Relaxed structures: Pm-3m CuAu3(100) on R3m InSe(0001)

5 cells of CuAu3(100) on 6 of InSe(0001), with [010] along [1-210]; the film is strained by +4.5% and +0.6% in the plane and −3.6% along its normal. The learned potential PET-MAD placed the film on the substrate, for up to three pairs of terminations. DFT then relaxed up to 6 Å on each side of the interface, with the rest of the substrate held and the rest of the film rigid, and the same atoms of each slab alone.

The strained slab of Pm-3m CuAu3(100) alone (45 Au and 15 Cu atoms), relaxed in r2SCAN+rVV10:
60
Lattice="4.022 0 0 0 20.8989 0 0 0 23.04" pbc="T T F"
Au 1.127 2.247 6.715
Au 1.127 6.426 6.715
Au 1.127 10.606 6.715
Au 1.127 14.786 6.715
Au 1.127 18.966 6.715
Cu 3.138 0.158 6.943
Cu 3.138 4.338 6.943
Cu 3.138 8.517 6.943
Cu 3.138 12.697 6.943
Cu 3.138 16.877 6.943
Au 1.127 0.157 8.687
Au 3.138 2.247 8.661
Au 1.127 4.337 8.687
Au 3.138 6.427 8.661
Au 1.127 8.517 8.687
Au 3.138 10.607 8.661
Au 1.127 12.697 8.687
Au 3.138 14.787 8.661
Au 1.127 16.876 8.687
Au 3.138 18.966 8.661
Cu 3.138 0.158 10.572
Au 1.127 2.248 10.598
Cu 3.138 4.338 10.572
Au 1.127 6.427 10.598
Cu 3.138 8.518 10.572
Au 1.127 10.607 10.598
Cu 3.138 12.698 10.572
Au 1.127 14.787 10.598
Cu 3.138 16.877 10.572
Au 1.127 18.967 10.598
Au 1.128 0.158 12.525
Au 3.139 2.248 12.519
Au 1.128 4.338 12.525
Au 3.139 6.428 12.519
Au 1.128 8.518 12.525
Au 3.139 10.608 12.519
Au 1.128 12.697 12.525
Au 3.139 14.788 12.519
Au 1.128 16.877 12.525
Au 3.139 18.968 12.519
Au 1.127 2.246 14.439
Au 1.127 6.426 14.439
Au 1.127 10.606 14.439
Au 1.127 14.786 14.439
Au 1.127 18.965 14.439
Cu 3.14 0.162 14.485
Cu 3.14 4.342 14.485
Cu 3.14 8.521 14.485
Cu 3.14 12.701 14.485
Cu 3.14 16.881 14.485
Au 1.13 0.156 16.32
Au 1.13 4.336 16.32
Au 1.13 8.516 16.32
Au 1.13 12.696 16.32
Au 1.13 16.875 16.32
Au 3.139 2.248 16.353
Au 3.139 6.428 16.353
Au 3.139 10.608 16.353
Au 3.139 14.788 16.353
Au 3.139 18.968 16.353

The interface (45 Au, 15 Cu, 36 In and 36 Se atoms), relaxed in r2SCAN+rVV10:
132
Lattice="4.022 0 0 0 20.8989 0 0 0 48" pbc="T T F"
Se 0.005 0.006 6.746
Se 2.016 3.489 6.746
Se 0.005 6.972 6.746
Se 2.016 10.455 6.746
Se 0.005 13.938 6.746
Se 2.016 17.422 6.746
In 0.005 2.328 8.02
In 2.016 5.812 8.02
In 0.005 9.295 8.02
In 2.016 12.778 8.02
In 0.005 16.261 8.02
In 2.016 19.744 8.02
In 0 2.322 10.815
In 2.011 5.805 10.815
In 0 9.288 10.815
In 2.011 12.772 10.815
In 0 16.255 10.815
In 2.011 19.738 10.815
Se 0 0 12.085
Se 2.011 3.483 12.085
Se 0 6.966 12.085
Se 2.011 10.45 12.085
Se 0 13.933 12.085
Se 2.011 17.416 12.085
Se 0 2.322 15.19
Se 2.011 5.805 15.19
Se 0 9.288 15.19
Se 2.011 12.772 15.19
Se 0 16.255 15.19
Se 2.011 19.738 15.19
In 2.011 1.161 16.459
In 0 4.644 16.459
In 2.011 8.127 16.459
In 0 11.611 16.459
In 2.011 15.094 16.459
In 0 18.577 16.459
In 2.011 1.161 19.247
In 0 4.644 19.247
In 2.011 8.127 19.247
In 0 11.611 19.247
In 2.011 15.094 19.247
In 0 18.577 19.247
Se 0 2.322 20.518
Se 2.011 5.805 20.518
Se 0 9.288 20.518
Se 2.011 12.772 20.518
Se 0 16.255 20.518
Se 2.011 19.738 20.518
Se 2.011 1.161 23.622
Se 0 4.644 23.622
Se 2.011 8.127 23.622
Se 0 11.611 23.622
Se 2.011 15.094 23.622
Se 0 18.577 23.622
In 4.02 0 24.884
In 2.01 3.483 24.875
In 0.002 6.967 24.884
In 2.01 10.45 24.884
In 4.02 13.934 24.876
In 2.014 17.417 24.884
In 1.991 3.471 27.653
In 0.011 6.955 27.672
In 2.005 10.434 27.672
In 3.997 13.924 27.655
In 2.04 17.409 27.673
In 4.014 20.881 27.673
Se 1.986 1.163 28.964
Se 4.003 4.621 28.96
Se 2.033 8.115 28.971
Se 4.003 11.614 28.963
Se 1.982 15.073 28.963
Se 0.046 18.566 28.981
Au 1.248 1.834 31.62
Au 1.256 14.365 31.62
Au 1.286 18.55 31.647
Au 3.259 3.935 31.653
Au 1.28 6.024 31.673
Au 3.306 8.1 31.692
Au 1.272 10.168 31.68
Au 3.251 12.264 31.652
Au 3.296 16.453 31.731
Au 3.283 20.64 31.739
Au 3.29 1.872 33.547
Cu 1.284 3.9 33.516
Cu 1.251 8.095 33.55
Cu 1.281 12.296 33.515
Au 3.295 14.325 33.546
Au 3.282 6.006 33.57
Au 3.276 10.196 33.573
Cu 1.27 16.458 33.552
Au 3.263 18.544 33.571
Cu 1.263 20.642 33.556
Au 3.279 16.445 35.45
Au 3.277 20.649 35.448
Au 1.275 1.827 35.471
Au 3.284 3.922 35.467
Au 1.269 6.005 35.476
Au 3.271 8.099 35.466
Au 1.267 10.191 35.476
Au 3.284 12.277 35.47
Au 1.277 14.371 35.469
Au 1.26 18.548 35.485
Au 3.281 1.828 37.39
Cu 1.264 3.92 37.407
Au 3.281 6.008 37.39
Cu 1.264 8.1 37.407
Au 3.281 10.188 37.39
Cu 1.264 12.28 37.407
Au 3.281 14.368 37.39
Cu 1.264 16.459 37.407
Au 3.281 18.547 37.39
Cu 1.264 20.639 37.407
Au 1.27 1.83 39.345
Au 3.277 3.918 39.327
Au 1.27 6.01 39.345
Au 3.277 8.098 39.327
Au 1.27 10.19 39.345
Au 3.277 12.277 39.327
Au 1.27 14.37 39.345
Au 3.277 16.457 39.327
Au 1.27 18.55 39.345
Au 3.277 20.637 39.327
Cu 1.267 3.921 41.071
Cu 1.267 8.101 41.071
Cu 1.267 12.281 41.071
Cu 1.267 16.461 41.071
Cu 1.267 20.64 41.071
Au 3.282 1.824 41.307
Au 3.282 6.004 41.307
Au 3.282 10.183 41.307
Au 3.282 14.363 41.307
Au 3.282 18.543 41.307

The strained slab of Pm-3m CuAu3(100) alone (45 Au and 15 Cu atoms), relaxed in r2SCAN+rVV10:
60
Lattice="4.022 0 0 0 20.8989 0 0 0 23.04" pbc="T T F"
Au 1.262 1.829 6.704
Au 3.273 3.919 6.737
Au 1.262 6.009 6.704
Au 3.273 8.098 6.737
Au 1.262 10.189 6.704
Au 3.273 12.278 6.737
Au 1.262 14.369 6.704
Au 3.273 16.458 6.737
Au 1.262 18.548 6.704
Au 3.273 20.638 6.737
Au 3.274 1.829 8.604
Cu 1.262 3.92 8.576
Au 3.274 6.009 8.604
Cu 1.262 8.1 8.576
Au 3.274 10.188 8.604
Cu 1.262 12.279 8.576
Au 3.274 14.368 8.604
Cu 1.262 16.459 8.576
Au 3.274 18.548 8.604
Cu 1.262 20.639 8.576
Au 1.263 1.83 10.515
Au 3.273 3.919 10.503
Au 1.263 6.01 10.515
Au 3.273 8.099 10.503
Au 1.263 10.189 10.515
Au 3.273 12.279 10.503
Au 1.263 14.369 10.515
Au 3.273 16.459 10.503
Au 1.263 18.549 10.515
Au 3.273 20.638 10.503
Au 3.275 1.829 12.435
Au 3.275 6.009 12.435
Au 3.275 10.189 12.435
Au 3.275 14.369 12.435
Au 3.275 18.549 12.435
Cu 1.258 3.921 12.452
Cu 1.258 8.101 12.452
Cu 1.258 12.281 12.452
Cu 1.258 16.46 12.452
Cu 1.258 20.64 12.452
Au 1.264 1.832 14.39
Au 3.271 3.919 14.372
Au 1.264 6.011 14.39
Au 3.271 8.099 14.372
Au 1.264 10.191 14.39
Au 3.271 12.279 14.372
Au 1.264 14.371 14.39
Au 3.271 16.459 14.372
Au 1.264 18.551 14.39
Au 3.271 20.638 14.372
Cu 1.261 3.922 16.117
Cu 1.261 8.102 16.117
Cu 1.261 12.282 16.117
Cu 1.261 16.462 16.117
Cu 1.261 20.642 16.117
Au 3.276 1.825 16.352
Au 3.276 6.005 16.352
Au 3.276 10.184 16.352
Au 3.276 14.364 16.352
Au 3.276 18.544 16.352
